Relaxed structures: Cu(001) on Al-ended Ti3AlC2(0001) (312 MAX structure)

The metal film is strained to fit the substrate, and the learned potential PET-MAD placed it. DFT then relaxed the substrate's upper half and the film's two nearest planes, with the rest of the film rigid.

The substrate's slab alone (10 Al, 20 C and 30 Ti atoms), relaxed in r2SCAN+rVV10:
60
Lattice="-4.5959 2.6534 0 -1.532 -7.9603 0 0 0 34.4528" pbc="T T F"
Ti -1.532 -6.191 5.5
Ti -3.064 -3.538 5.5
Ti -4.596 -0.884 5.5
Ti -1.532 -0.884 5.5
Ti -3.064 1.769 5.5
C -4.596 -4.423 6.523
C -1.532 -4.423 6.523
C -3.064 -1.769 6.523
C -4.596 0.884 6.523
C -1.532 0.884 6.523
Ti -3.064 -5.307 7.852
Ti -4.596 -2.654 7.852
Ti -1.532 -2.654 7.852
Ti -3.064 0 7.852
Ti 0 0 7.852
C -1.532 -6.192 9.13
C -3.064 -3.538 9.13
C -4.596 -0.885 9.13
C -1.532 -0.885 9.13
C -3.064 1.769 9.13
Ti -4.596 -4.423 10.205
Ti -1.532 -4.423 10.205
Ti -3.064 -1.769 10.205
Ti -4.596 0.884 10.205
Ti -1.532 0.884 10.205
Al -3.064 -5.307 12.492
Al -4.596 -2.653 12.492
Al -1.532 -2.653 12.492
Al -3.064 0 12.492
Al 0 0 12.492
Ti -4.596 -4.423 14.775
Ti -1.532 -4.423 14.775
Ti -3.064 -1.769 14.775
Ti -4.596 0.884 14.775
Ti -1.532 0.884 14.775
C -1.532 -6.191 15.848
C -3.064 -3.538 15.848
C -4.596 -0.884 15.848
C -1.532 -0.884 15.848
C -3.064 1.769 15.848
Ti -3.064 -5.307 17.145
Ti -4.596 -2.653 17.145
Ti -1.532 -2.653 17.145
Ti -3.064 0 17.145
Ti 0 0 17.145
C -4.596 -4.423 18.424
C -1.532 -4.423 18.424
C -3.064 -1.769 18.424
C -4.596 0.884 18.424
C -1.532 0.884 18.424
Ti -1.532 -6.191 19.513
Ti -3.064 -3.538 19.513
Ti -4.596 -0.884 19.513
Ti -1.532 -0.884 19.513
Ti -3.064 1.769 19.513
Al -3.064 -5.307 21.748
Al -4.596 -2.653 21.748
Al -1.532 -2.653 21.748
Al -3.064 0 21.748
Al 0 0 21.748

The strained film alone (24 Cu atoms), relaxed in r2SCAN+rVV10:
24
Lattice="-4.5959 2.6534 0 -1.532 -7.9603 0 0 0 34.4528" pbc="T T F"
Cu -1.267 -6.469 24.2
Cu -3.564 -5.142 24.2
Cu -2.288 -2.931 24.2
Cu -4.586 -1.604 24.2
Cu -1.011 -0.72 24.2
Cu -3.309 0.607 24.2
Cu -3.054 -6.911 25.837
Cu -5.351 -5.584 25.837
Cu -1.777 -4.7 25.837
Cu -4.075 -3.373 25.837
Cu -0.5 -2.489 25.837
Cu -2.798 -1.162 25.837
Cu -1.265 -6.468 27.548
Cu -3.563 -5.141 27.548
Cu -2.286 -2.93 27.548
Cu -4.584 -1.603 27.548
Cu -1.01 -0.719 27.548
Cu -3.308 0.608 27.548
Cu -3.052 -6.91 29.329
Cu -5.35 -5.584 29.329
Cu -1.776 -4.699 29.329
Cu -4.074 -3.372 29.329
Cu -0.499 -2.488 29.329
Cu -2.797 -1.161 29.329
